Relaxed crystal structures

CuAuGeSe3 (P4/nmm), relaxed in r2SCAN+rVV10:
{"group": "P4/nmm", "origin": 2, "cell": {"a": 3.935, "c": 15.985}, "sites": [["Cu", "2a", 0.75, 0.25, 0], ["Au", "2c", 0.25, 0.25, 0.2444], ["Ge", "2c", 0.25, 0.25, 0.595], ["Se", "2c", 0.25, 0.25, 0.0862], ["Se", "2c", 0.25, 0.25, 0.4047], ["Se", "2c", 0.25, 0.25, 0.7542]]}

CuAuGeSe3 (Cc), relaxed in r2SCAN+rVV10:
{"group": "Cc", "cell": {"a": 6.531, "b": 12.657, "c": 6.57, "beta": 94.84}, "sites": [["Cu", "4a", 0.372, 0.2447, 0.62], ["Au", "4a", 0.5113, 0.3376, 0.2767], ["Ge", "4a", 0.3773, 0.0733, 0.1472], ["Se", "4a", 0.0267, 0.4174, -0.0025], ["Se", "4a", 0.0148, 0.0721, 0.1059], ["Se", "4a", 0.5176, 0.2216, -0.0185]]}

AgCuGeSe3 (Cc), no spin, relaxed in r2SCAN+rVV10:
{"group": "Cc", "cell": {"a": 6.868, "b": 12.327, "c": 6.81, "beta": 105.93}, "sites": [["Cu", "4a", 0.372, 0.242, 0.62], ["Ag", "4a", 0.3804, 0.4124, 0.0969], ["Ge", "4a", 0.3543, 0.0853, 0.0928], ["Se", "4a", -0.0224, 0.4168, -0.0289], ["Se", "4a", 0.0016, 0.0993, -0.0006], ["Se", "4a", 0.5142, 0.2326, -0.0214]]}

CuAuGeSe3 (Pca21), relaxed in r2SCAN+rVV10:
{"group": "Pca2_1", "cell": {"a": 7.01, "b": 12.612, "c": 6.429}, "sites": [["Cu", "4a", 0.0861, 0.5774, 0], ["Au", "4a", 0.2406, 0.8915, 0.1486], ["Ge", "4a", 0.9049, 0.7182, 0.4881], ["Se", "4a", 0.922, 0.7276, 0.8686], ["Se", "4a", 0.9913, 0.8985, 0.4087], ["Se", "4a", 0.0885, 0.5734, 0.3717]]}

CuAuGeSe3 (Cc), relaxed in r2SCAN+rVV10:
{"group": "Cc", "cell": {"a": 12.277, "b": 6.903, "c": 6.533, "beta": 92.06}, "sites": [["Cu", "4a", 0.833, 0.3209, 0], ["Au", "4a", 0.2221, 0.2489, 0.1303], ["Ge", "4a", 0.0033, 0.1663, 0.5232], ["Se", "4a", 0.0013, 0.1655, 0.9029], ["Se", "4a", 0.1614, 0.3509, 0.4649], ["Se", "4a", 0.8533, 0.3481, 0.3774]]}

CuAuGeSe3 (P-4), relaxed in r2SCAN+rVV10:
{"group": "P-4", "cell": {"a": 5.556, "c": 52.379}, "sites": [["Cu", "1a", 0, 0, 0], ["Cu", "1c", 0.5, 0.5, 0], ["Cu", "2g", 0, 0.5, 0.0518], ["Cu", "2e", 0, 0, 0.1044], ["Cu", "2f", 0.5, 0.5, 0.1038], ["Cu", "2e", 0, 0, 0.3941], ["Cu", "2f", 0.5, 0.5, 0.3915], ["Ge", "2g", 0, 0.5, 0.948], ["Ge", "2g", 0, 0.5, 0.1524], ["Ge", "2e", 0, 0, 0.2004], ["Ge", "2g", 0, 0.5, 0.7512], ["Ge", "2f", 0.5, 0.5, 0.2973], ["Ge", "2g", 0, 0.5, 0.3454], ["Se", "4h", 0.2487, 0.2514, 0.0253], ["Se", "4h", 0.2465, 0.7482, 0.0782], ["Se", "4h", 0.2594, 0.2444, 0.1288], ["Se", "4h", 0.263, 0.7445, 0.1772], ["Se", "4h", 0.2485, 0.2594, 0.2249], ["Se", "4h", 0.2407, 0.7495, 0.273], ["Se", "4h", 0.2452, 0.2376, 0.3207], ["Se", "4h", 0.2552, 0.7648, 0.3687], ["Se", "4h", 0.2574, 0.2517, 0.4186], ["Au", "2e", 0, 0, 0.4621], ["Au", "2f", 0.5, 0.5, 0.4627], ["Au", "2g", 0, 0.5, 0.4494], ["Au", "2g", 0, 0.5, 0.5491], ["Au", "4h", 0.3211, 0.1767, 0.4993]]}

CuAuGeSe3 (Pna21), relaxed in r2SCAN+rVV10:
{"group": "Pna2_1", "cell": {"a": 6.582, "b": 12.766, "c": 6.546}, "sites": [["Cu", "4a", 0.7806, 0.4984, 0.372], ["Au", "4a", 0.4144, 0.5779, 0.4825], ["Ge", "4a", 0.2932, 0.3205, 0.3653], ["Se", "4a", 0.1349, 0.1649, 0.5097], ["Se", "4a", 0.2281, 0.8202, 0.5053], ["Se", "4a", 0.1202, 0.4645, 0.5189]]}

CuAuGeSe3 (I222), relaxed in r2SCAN+rVV10:
{"group": "I222", "cell": {"a": 5.698, "b": 5.566, "c": 34.335}, "sites": [["Cu", "2a", 0, 0, 0], ["Cu", "2c", 0, 0, 0.5], ["Cu", "4j", 0, 0.5, 0.0794], ["Ge", "4j", 0, 0.5, 0.5757], ["Ge", "4i", 0, 0, 0.1558], ["Se", "8k", 0.2481, 0.2568, 0.0386], ["Se", "8k", 0.2574, 0.7408, 0.1182], ["Se", "8k", 0.2865, 0.2421, 0.1896], ["Au", "8k", 0.2436, 0.4958, 0.249]]}

CuAuGeSe3 (P21/c), relaxed in r2SCAN+rVV10:
{"group": "P2_1/c", "cell": {"a": 6.759, "b": 12.935, "c": 6.527, "beta": 103.59}, "sites": [["Cu", "4e", 0.1638, -0.0175, 0.3022], ["Au", "4e", 0.2067, 0.0756, -0.0635], ["Ge", "4e", 0.1689, 0.82, 0.8102], ["Se", "4e", 0.3171, 0.8306, 0.1869], ["Se", "4e", 0.1883, 0.1723, 0.2558], ["Se", "4e", 0.3046, 0.966, 0.6741]]}

CuAuGeSe3 (P-1), relaxed in r2SCAN+rVV10:
{"group": "P-1", "cell": {"a": 8.633, "b": 6.262, "c": 6.688, "alpha": 58.24, "beta": 74.79, "gamma": 98.55}, "sites": [["Cu", "2i", 0.241, 0.3137, 0.2187], ["Au", "1d", 0.5, 0, 0], ["Au", "1f", 0.5, 0, 0.5], ["Ge", "2i", 0.8578, 0.0139, 0.0673], ["Se", "2i", 0.7961, 0.3525, 0.7317], ["Se", "2i", 0.6396, 0.6488, 0.1599], ["Se", "2i", 0.8094, 0.0896, 0.3869]]}

CuAuGeSe3 (P-1), relaxed in r2SCAN+rVV10:
{"group": "P-1", "cell": {"a": 8.115, "b": 6.693, "c": 6.702, "alpha": 60.12, "beta": 114.01, "gamma": 96.45}, "sites": [["Cu", "2i", 0.8515, 0.4101, 0.413], ["Au", "2i", 0.4862, 0.3381, -0.1781], ["Ge", "2i", 0.88, 0.0685, 1.1003], ["Se", "2i", 0.7848, 0.4321, 1.0177], ["Se", "2i", 0.7923, 0.0479, 0.7232], ["Se", "2i", 0.2015, 0.2452, 0.5847]]}

CuAuGeSe3 (Fdd2), relaxed in r2SCAN+rVV10:
{"group": "Fdd2", "cell": {"a": 8.775, "b": 25.107, "c": 9.861}, "sites": [["Cu", "8a", 0, 0, 0.3569], ["Cu", "8a", 0, 0, 0.878], ["Au", "16b", 0.8778, 0.9547, 0.1109], ["Ge", "16b", 0.2496, 0.9102, 0.1067], ["Se", "16b", 0.4989, 0.9188, 0.0019], ["Se", "16b", 0.0449, 0.9081, 0.9502], ["Se", "16b", 0.2591, 0.9843, 0.2598]]}

CuAuGeSe3 (Cc), relaxed in r2SCAN+rVV10:
{"group": "Cc", "cell": {"a": 6.953, "b": 12.113, "c": 7.02, "beta": 111.03}, "sites": [["Cu", "4a", 0.372, 0.4084, 0.14], ["Au", "4a", 0.4635, 0.294, 0.7431], ["Ge", "4a", 0.3676, 0.0746, 0.1375], ["Se", "4a", 0.0034, 0.4144, 0.0145], ["Se", "4a", -0.0003, 0.0648, 0.0091], ["Se", "4a", 0.5297, 0.2396, 0.0945]]}

CuAuGeSe3 (Pna21), relaxed in r2SCAN+rVV10:
{"group": "Pna2_1", "cell": {"a": 12.914, "b": 6.482, "c": 6.5}, "sites": [["Cu", "4a", 0.2575, 0.8714, 0.62], ["Au", "4a", 0.3349, 0.0191, 0.2568], ["Ge", "4a", 0.0703, 0.8814, 0.1199], ["Se", "4a", 0.0924, 0.0127, 0.4652], ["Se", "4a", 0.4311, 0.0157, 0.583], ["Se", "4a", 0.2201, 0.0251, 0.9569]]}

CuAuGeSe3 (Iba2), relaxed in r2SCAN+rVV10:
{"group": "Iba2", "cell": {"a": 7.002, "b": 25.739, "c": 6.421}, "sites": [["Cu", "8c", 0.8372, 0.2877, 0], ["Au", "8c", 0.9926, 0.443, 0.1501], ["Ge", "8c", 0.6537, 0.3573, 0.4881], ["Se", "8c", 0.6738, 0.3614, 0.8689], ["Se", "8c", 0.739, 0.4454, 0.4078], ["Se", "8c", 0.8374, 0.2862, 0.3719]]}

CuAuGeSe3 (P21/c), relaxed in r2SCAN+rVV10:
{"group": "P2_1/c", "cell": {"a": 6.407, "b": 25.112, "c": 6.819, "beta": 90.59}, "sites": [["Cu", "4e", 0.0978, 0.2096, 0.6842], ["Cu", "4e", 0.3976, 0.71, 0.1462], ["Au", "2a", 0, 0, 0], ["Au", "2b", 0.5, 0, 0], ["Au", "4e", 0.2702, 0.5523, 0.0094], ["Ge", "4e", 0.0899, 0.1376, 0.1708], ["Ge", "4e", 0.416, 0.6386, 0.6427], ["Se", "4e", 0.0269, 0.7122, 0.151], ["Se", "4e", 0.0355, 0.6316, 0.665], ["Se", "4e", 0.0504, 0.0494, 0.3068], ["Se", "4e", 0.4384, 0.0588, 0.7175], ["Se", "4e", 0.4705, 0.2139, 0.6824], ["Se", "4e", 0.472, 0.1335, 0.1926]]}
